Relaxed structures from a DFT study of PhSH adsorbed on amorphous SiO2 with 4.1 Si-CH3 per nm²

They can include metastable forms and reference structures, such as a clean host or a free molecule. Learned potentials proposed many of the starting structures, and made any amorphous part.

A slab (C12H30O54SSi29), relaxed in r2SCAN+rVV10 with the first 34 atoms held:
126
Lattice="12.0481 0 0 -0.1842 12.0409 0 0 0 32" pbc="T T F"
H 6.495 8.504 5
H 1.397 2.37 5.221
H 5.891 4.253 5.189
H 11.44 11.547 5.236
O 0.269 11.591 5.618
O 0.771 2.226 5.933
O 8.161 3.645 6.092
H 10.633 4.226 6.212
Si 6.606 3.958 6.436
Si 6.571 8.685 6.449
Si 0.771 0.764 6.654
O 7.192 10.182 6.744
H 2.94 4.14 6.884
Si 9.444 3.98 7.027
O 5.941 2.668 7.147
O 7.549 7.546 7.092
O 5.076 8.57 7.086
O 2.237 0.405 7.21
O 6.488 5.182 7.481
O 9.145 0.083 7.704
O 11.695 0.874 7.784
O 9.067 5.368 7.81
O 3.884 10.753 7.875
O 9.703 2.679 7.951
Si 7.654 6.183 7.968
Si 7.948 10.878 8
Si 3.326 0.06 8.346
Si 10.2 1.178 8.301
Si 4.285 9.267 8.312
O 8.806 9.659 8.647
O 2.967 8.441 8.835
O 6.863 11.426 9.101
O 5.329 9.28 9.562
O 2.308 11.819 9.685
Si 2.994 4.303 8.334
O 2.984 5.897 8.488
O 4.468 1.165 8.658
Si 5.356 2.518 8.666
O 4.363 3.743 8.988
O 1.773 3.619 9.155
O 7.328 6.452 9.528
Si 2.841 7.033 9.596
O 6.506 2.62 9.821
O 10.331 1.084 9.9
Si 9.22 9.482 10.206
O 1.41 6.831 10.335
O 10.698 10.043 10.448
O 11.701 3.274 10.568
O 4.138 7.03 10.589
Si 1.27 3.341 10.673
O 9.039 7.97 10.715
Si 7.104 11.455 10.712
O 9.012 3.142 10.812
Si 10.435 2.335 10.928
Si 4.981 8.398 10.915
Si 7.57 2.406 11.029
Si 7.702 7.081 10.967
Si 2.018 0.323 11.126
O 7.924 0.838 11.066
O 8.198 10.351 11.094
O 1.969 1.958 11.203
O 0.332 11.862 11.349
O 6.418 7.952 11.514
O 1.651 4.605 11.652
O 5.881 11.222 11.743
Si 1.164 6.163 11.801
Si 11.454 10.615 11.754
O 3.975 9.25 11.853
O 8.053 5.986 12.078
O 0.345 9.376 12.198
O 2.789 11.67 12.246
O 10.736 1.778 12.399
O 11.725 6.207 12.449
O 7.056 2.724 12.54
H 4.055 3.001 12.703
O 1.957 7.211 12.786
Si 3.384 10.314 12.928
O 10.415 11.204 12.869
H 10.416 4.32 13.164
H 8.927 3.464 13.27
H 4.138 5.382 13.305
Si 1.165 8.555 13.328
Si 6.002 11.19 13.405
Si 10.328 0.667 13.507
Si 8.58 5.847 13.629
C 3.81 3.301 13.715
C 9.494 4.247 13.741
H 7.108 9.064 13.688
H 8.315 10.338 13.726
O 6.227 0.668 13.929
O 8.77 0.982 13.858
Si 7.355 1.818 13.905
O 2.28 9.58 13.866
O 4.563 10.674 13.944
Si 11.32 6.657 14.009
O 9.731 6.98 13.977
C 7.309 10.075 14.043
C 3.864 4.647 14.054
H 3.431 1.297 14.387
O 0.062 8.049 14.385
H 6.351 5.392 14.561
H 6.739 7.109 14.621
H 3.793 7.265 14.65
H 0.386 0.742 14.742
C 3.452 2.345 14.657
H 9.749 3.951 14.756
H 0.054 4.435 14.831
C 7.15 6.107 14.76
C 11.378 0.848 15.003
H 7.269 10.068 15.135
C 11.918 5.423 15.253
C 3.56 5.049 15.356
H 11.245 1.829 15.465
C 7.131 2.755 15.468
H 6.122 3.172 15.495
H 11.14 0.085 15.746
H 7.842 3.551 15.66
H 0.811 5.797 15.66
H 7.434 6.016 15.81
S 3.601 6.735 15.869
C 3.152 2.747 15.955
H 11.219 5.315 16.085
H 7.202 2.027 16.281
C 3.206 4.089 16.308
H 2.877 2.012 16.701
H 2.966 4.396 17.32

A slab (C12H30O54SSi29), relaxed in r2SCAN+rVV10 with the first 34 atoms held:
126
Lattice="12.0481 0 0 -0.1842 12.0409 0 0 0 32" pbc="T T F"
H 6.495 8.504 5
H 1.397 2.37 5.221
H 5.891 4.253 5.189
H 11.44 11.547 5.236
O 0.269 11.591 5.618
O 0.771 2.226 5.933
O 8.161 3.645 6.092
H 10.633 4.226 6.212
Si 6.606 3.958 6.436
Si 6.571 8.685 6.449
Si 0.771 0.764 6.654
O 7.192 10.182 6.744
H 2.94 4.14 6.884
Si 9.444 3.98 7.027
O 5.941 2.668 7.147
O 7.549 7.546 7.092
O 5.076 8.57 7.086
O 2.237 0.405 7.21
O 6.488 5.182 7.481
O 9.145 0.083 7.704
O 11.695 0.874 7.784
O 9.067 5.368 7.81
O 3.884 10.753 7.875
O 9.703 2.679 7.951
Si 7.654 6.183 7.968
Si 7.948 10.878 8
Si 3.326 0.06 8.346
Si 10.2 1.178 8.301
Si 4.285 9.267 8.312
O 8.806 9.659 8.647
O 2.967 8.441 8.835
O 6.863 11.426 9.101
O 5.329 9.28 9.562
O 2.308 11.819 9.685
Si 2.994 4.302 8.334
O 2.986 5.896 8.483
O 4.469 1.164 8.659
Si 5.356 2.518 8.667
O 4.363 3.742 8.989
O 1.773 3.618 9.156
O 7.332 6.449 9.53
Si 2.842 7.031 9.592
O 6.507 2.62 9.821
O 10.33 1.084 9.901
Si 9.22 9.482 10.206
O 1.409 6.83 10.326
O 10.697 10.048 10.448
O 11.701 3.269 10.57
O 4.139 7.028 10.586
Si 1.27 3.34 10.674
O 9.042 7.97 10.715
Si 7.105 11.455 10.711
O 9.011 3.14 10.821
Si 10.434 2.332 10.933
Si 4.982 8.394 10.912
Si 7.568 2.402 11.032
Si 7.705 7.083 10.969
Si 2.018 0.324 11.126
O 7.927 0.837 11.062
O 8.195 10.348 11.094
O 1.973 1.959 11.206
O 0.334 11.861 11.353
O 6.42 7.955 11.511
O 1.645 4.607 11.649
O 5.883 11.23 11.746
Si 1.165 6.166 11.795
O 3.979 9.252 11.848
Si 11.451 10.617 11.757
O 8.053 5.998 12.091
O 0.333 9.373 12.204
O 2.794 11.671 12.243
O 10.737 1.776 12.405
O 11.725 6.21 12.442
O 7.045 2.711 12.542
H 4.204 4.013 12.545
O 1.957 7.218 12.774
Si 3.382 10.31 12.921
O 10.413 11.204 12.872
H 10.4 4.318 13.141
H 8.909 3.469 13.277
Si 1.167 8.555 13.324
Si 6.008 11.186 13.405
Si 10.326 0.666 13.514
H 3.825 1.772 13.492
C 3.95 3.911 13.594
Si 8.587 5.855 13.639
C 9.489 4.249 13.736
H 7.104 9.055 13.685
H 8.315 10.326 13.714
O 8.762 0.973 13.849
O 6.226 0.659 13.949
Si 7.353 1.813 13.911
O 2.278 9.584 13.862
O 4.561 10.678 13.941
H 3.982 6.027 13.971
Si 11.335 6.648 14.007
O 9.748 6.977 13.989
C 7.311 10.066 14.038
C 3.739 2.646 14.124
C 3.832 5.042 14.394
O 0.083 8.034 14.396
H 6.361 5.426 14.579
H 9.762 3.954 14.747
H 6.784 7.133 14.68
H 0.366 0.736 14.802
H -0.019 4.39 14.815
C 7.175 6.119 14.789
C 11.35 0.846 15.025
H 7.278 10.061 15.131
C 11.943 5.395 15.226
H 3.832 0.194 15.297
H 11.205 1.825 15.487
C 3.439 2.499 15.48
C 7.144 2.755 15.472
H 6.175 3.259 15.473
H 0.89 5.7 15.554
H 7.915 3.484 15.696
C 3.519 4.896 15.741
H 11.091 0.084 15.763
H 7.475 5.99 15.831
H 11.305 5.35 16.111
S 3.19 0.922 16.229
H 7.122 2.018 16.279
C 3.329 3.634 16.288
H 3.438 5.769 16.379
H 3.112 3.523 17.344

A slab (C12H30O54SSi29), relaxed in r2SCAN+rVV10 with the first 34 atoms held:
126
Lattice="12.0481 0 0 -0.1842 12.0409 0 0 0 32" pbc="T T F"
H 6.495 8.504 5
H 1.397 2.37 5.221
H 5.891 4.253 5.189
H 11.44 11.547 5.236
O 0.269 11.591 5.618
O 0.771 2.226 5.933
O 8.161 3.645 6.092
H 10.633 4.226 6.212
Si 6.606 3.958 6.436
Si 6.571 8.685 6.449
Si 0.771 0.764 6.654
O 7.192 10.182 6.744
H 2.94 4.14 6.884
Si 9.444 3.98 7.027
O 5.941 2.668 7.147
O 7.549 7.546 7.092
O 5.076 8.57 7.086
O 2.237 0.405 7.21
O 6.488 5.182 7.481
O 9.145 0.083 7.704
O 11.695 0.874 7.784
O 9.067 5.368 7.81
O 3.884 10.753 7.875
O 9.703 2.679 7.951
Si 7.654 6.183 7.968
Si 7.948 10.878 8
Si 3.326 0.06 8.346
Si 10.2 1.178 8.301
Si 4.285 9.267 8.312
O 8.806 9.659 8.647
O 2.967 8.441 8.835
O 6.863 11.426 9.101
O 5.329 9.28 9.562
O 2.308 11.819 9.685
Si 2.997 4.305 8.333
O 2.997 5.899 8.484
O 4.469 1.164 8.658
Si 5.357 2.516 8.668
O 4.365 3.742 8.99
O 1.773 3.628 9.155
O 7.332 6.446 9.532
Si 2.842 7.032 9.594
O 6.503 2.617 9.827
O 10.332 1.082 9.9
Si 9.218 9.479 10.205
O 1.408 6.828 10.322
O 10.694 10.048 10.444
O 11.698 3.272 10.559
O 4.135 7.033 10.592
Si 1.266 3.347 10.671
O 9.039 7.967 10.716
Si 7.107 11.454 10.71
O 9.013 3.142 10.811
Si 10.436 2.334 10.928
Si 4.979 8.4 10.914
Si 7.576 2.399 11.029
Si 7.7 7.082 10.972
Si 2.016 0.329 11.123
O 7.937 0.834 11.056
O 8.191 10.342 11.095
O 1.967 1.963 11.197
O 0.332 11.866 11.346
O 6.417 7.958 11.512
O 1.629 4.61 11.651
O 5.886 11.238 11.748
Si 1.161 6.172 11.795
Si 11.45 10.622 11.75
O 3.981 9.262 11.852
H 4.566 4.053 12.096
O 8.037 6.003 12.104
O 0.334 9.38 12.197
O 2.794 11.681 12.241
O 10.739 1.782 12.401
O 11.723 6.221 12.445
O 7.066 2.705 12.543
O 1.952 7.232 12.767
Si 3.383 10.322 12.924
O 10.414 11.207 12.866
C 4.221 4.042 13.124
H 10.407 4.333 13.14
H 4.045 1.904 13.19
H 8.911 3.49 13.265
H 4.284 6.178 13.328
Si 1.166 8.568 13.32
Si 6.011 11.188 13.407
Si 10.336 0.668 13.511
Si 8.59 5.868 13.647
C 3.929 2.831 13.735
C 9.495 4.262 13.734
H 7.104 9.052 13.679
H 8.315 10.323 13.719
C 4.064 5.237 13.814
O 8.774 0.97 13.853
Si 7.368 1.812 13.914
O 2.276 9.596 13.861
O 4.561 10.692 13.943
O 6.24 0.658 13.957
Si 11.331 6.667 14.006
O 9.746 7 13.977
C 7.31 10.061 14.038
O 0.083 8.051 14.395
H 9.766 3.954 14.741
H 6.414 5.412 14.71
H 6.786 7.131 14.709
H 0.381 0.749 14.788
H 0.003 4.422 14.827
C 7.215 6.136 14.841
C 11.365 0.846 15.017
H 3.871 0.492 15.104
C 3.504 2.805 15.064
C 3.615 5.213 15.13
H 7.273 10.052 15.13
C 11.921 5.42 15.243
H 11.213 1.821 15.486
C 7.162 2.752 15.477
H 6.172 3.211 15.5
H 0.842 5.75 15.618
H 7.905 3.516 15.68
H 3.495 6.142 15.678
H 11.115 0.076 15.75
C 3.344 4.006 15.761
S 3.165 1.297 15.916
H 7.58 6.068 15.869
H 11.244 5.35 16.097
H 7.194 2.018 16.287
H 3.024 3.989 16.796

A slab (C12H30O54SSi29), relaxed in r2SCAN+rVV10 with the first 34 atoms held:
126
Lattice="12.0481 0 0 -0.1842 12.0409 0 0 0 32" pbc="T T F"
H 6.495 8.504 5
H 1.397 2.37 5.221
H 5.891 4.253 5.189
H 11.44 11.547 5.236
O 0.269 11.591 5.618
O 0.771 2.226 5.933
O 8.161 3.645 6.092
H 10.633 4.226 6.212
Si 6.606 3.958 6.436
Si 6.571 8.685 6.449
Si 0.771 0.764 6.654
O 7.192 10.182 6.744
H 2.94 4.14 6.884
Si 9.444 3.98 7.027
O 5.941 2.668 7.147
O 7.549 7.546 7.092
O 5.076 8.57 7.086
O 2.237 0.405 7.21
O 6.488 5.182 7.481
O 9.145 0.083 7.704
O 11.695 0.874 7.784
O 9.067 5.368 7.81
O 3.884 10.753 7.875
O 9.703 2.679 7.951
Si 7.654 6.183 7.968
Si 7.948 10.878 8
Si 3.326 0.06 8.346
Si 10.2 1.178 8.301
Si 4.285 9.267 8.312
O 8.806 9.659 8.647
O 2.967 8.441 8.835
O 6.863 11.426 9.101
O 5.329 9.28 9.562
O 2.308 11.819 9.685
Si 2.996 4.305 8.334
O 2.99 5.898 8.487
O 4.469 1.164 8.659
Si 5.356 2.518 8.666
O 4.363 3.743 8.989
O 1.773 3.623 9.155
O 7.328 6.452 9.528
Si 2.842 7.034 9.596
O 6.505 2.62 9.822
O 10.33 1.082 9.9
Si 9.22 9.482 10.205
O 1.409 6.831 10.329
O 10.699 10.042 10.446
O 11.7 3.273 10.563
O 4.136 7.033 10.593
Si 1.269 3.344 10.671
O 9.038 7.97 10.716
Si 7.104 11.455 10.711
O 9.013 3.143 10.811
Si 10.436 2.335 10.926
Si 4.979 8.402 10.918
Si 7.572 2.406 11.028
Si 7.7 7.083 10.967
Si 2.018 0.325 11.125
O 7.925 0.839 11.066
O 8.199 10.352 11.094
O 1.968 1.961 11.202
O 0.332 11.863 11.347
O 6.418 7.956 11.514
O 1.643 4.607 11.651
O 5.883 11.225 11.744
Si 1.161 6.168 11.797
Si 11.458 10.612 11.751
O 3.974 9.259 11.852
O 8.05 5.989 12.08
O 0.348 9.373 12.192
O 2.79 11.678 12.246
O 10.739 1.778 12.398
O 11.72 6.214 12.443
O 7.062 2.724 12.541
H 4.13 3.131 12.586
O 1.955 7.214 12.781
Si 3.382 10.319 12.93
O 10.419 11.201 12.868
H 10.418 4.325 13.155
H 4.192 5.502 13.241
H 8.931 3.467 13.268
Si 1.171 8.558 13.327
Si 6.001 11.191 13.406
Si 10.334 0.665 13.504
C 3.866 3.409 13.599
Si 8.582 5.85 13.628
C 9.499 4.252 13.736
H 7.095 9.061 13.701
H 8.311 10.329 13.716
O 6.234 0.67 13.932
O 8.777 0.98 13.861
Si 7.363 1.817 13.904
O 2.27 9.597 13.864
O 4.559 10.687 13.945
C 3.907 4.748 13.967
Si 11.321 6.664 14.002
O 9.732 6.984 13.977
C 7.306 10.074 14.044
H 3.487 1.391 14.225
O 0.062 8.055 14.382
C 3.498 2.433 14.517
H 6.369 5.378 14.584
H 6.73 7.098 14.626
H 0.396 0.745 14.732
H 9.759 3.957 14.75
H 0.037 4.434 14.827
C 7.16 6.104 14.769
C 11.389 0.847 14.998
H 7.275 10.078 15.137
C 11.923 5.428 15.243
C 3.575 5.123 15.27
H 11.252 1.825 15.462
C 7.142 2.754 15.468
H 6.135 3.177 15.493
H 0.829 5.792 15.629
H 11.156 0.079 15.738
H 7.856 3.546 15.661
S 3.589 6.845 15.66
C 3.176 2.808 15.817
H 7.459 6.025 15.816
H 11.237 5.337 16.088
C 3.211 4.144 16.197
H 7.207 2.025 16.28
H 2.896 2.056 16.546
H 3.547 6.701 16.994
H 2.946 4.427 17.21
